Relaxed surfaces of SbKP2O8 (R-3)

Miller indices refer to the conventional cell with roughly a = 4.8 Å, c = 25.4 Å. A slab's termination, or an adsorbate's site, needn't be the most stable one. Unless it was free, the lattice is the bulk crystal's, which may come from another functional.

A (20-25) slab (6 K, 48 O, 12 P and 6 Sb atoms), relaxed in r2SCAN with the first 29 atoms held:
72
Lattice="4.7833 0 0 -2.3917 18.2964 0 0 0 29.2542" pbc="T T F"
P 0 17.313 12.368
O -1.445 16.728 12.48
K 0 1.839 12.709
O 3.837 5.246 12.938
P 2.392 4.661 13.05
O 3.216 7.955 13.402
O 1.771 14.637 13.534
O 2.392 3.293 13.607
Sb 0 6.803 13.668
O 2.392 10.314 13.729
O 0.621 17.266 13.802
O 1.567 5.652 13.934
P 2.392 8.946 14.286
O 0.946 8.361 14.398
K 0 11.768 14.627
O -0.946 15.176 14.857
P 2.392 14.59 14.968
O -1.567 17.885 15.32
O -0.621 6.27 15.452
O 2.392 13.223 15.526
O 0 1.947 15.647
Sb 0 16.733 15.586
O 3.013 8.9 15.72
O 1.567 15.581 15.853
P 0 0.58 16.204
O 0.946 18.291 16.316
K 2.392 3.402 16.545
O 1.445 6.809 16.775
P 0 6.224 16.886
O 4.146 3.036 7.756
O 1.423 4.148 8.767
P 0.007 3.39 9.032
K 2.569 1.139 9.25
O 0.879 6.761 9.458
O 3.996 4.548 9.833
Sb 2.297 5.449 9.906
O -0.582 12.425 9.904
O 0.25 2.285 10.021
O 0.037 9.067 10.177
O -1.168 14.963 10.182
O 3.317 7.083 10.36
P 0.014 7.621 10.459
K 2.229 10.731 10.52
P -0.377 13.655 10.691
O 1.172 13.876 10.838
O 0.906 16.398 11.46
O 1.77 4.703 11.599
O 2.353 0.388 11.8
Sb 2.393 15.123 11.791
O 0.602 7.248 11.854
O -1.027 13.645 12.134
O -0.58 11.399 17.137
O 0.042 4.829 17.35
O -0.698 16.208 17.318
O 0.784 9.362 17.423
Sb 2.433 8.4 17.475
O 0.646 0.506 17.613
O -0.879 7.139 17.793
P -0.115 10.489 18.216
O 3.381 9.57 18.671
O 1.233 16.871 18.728
P -0.133 16.136 18.794
K 2.296 13.201 18.863
O 3.389 1.544 19.004
O -0.018 14.723 19.217
Sb 4.714 0.084 19.414
O 0.561 10.981 19.423
O -1.128 16.94 19.684
O 1.201 1.272 20.289
P 2.73 1.567 20.471
O 3.505 0.246 20.982
O 2.92 2.785 21.255
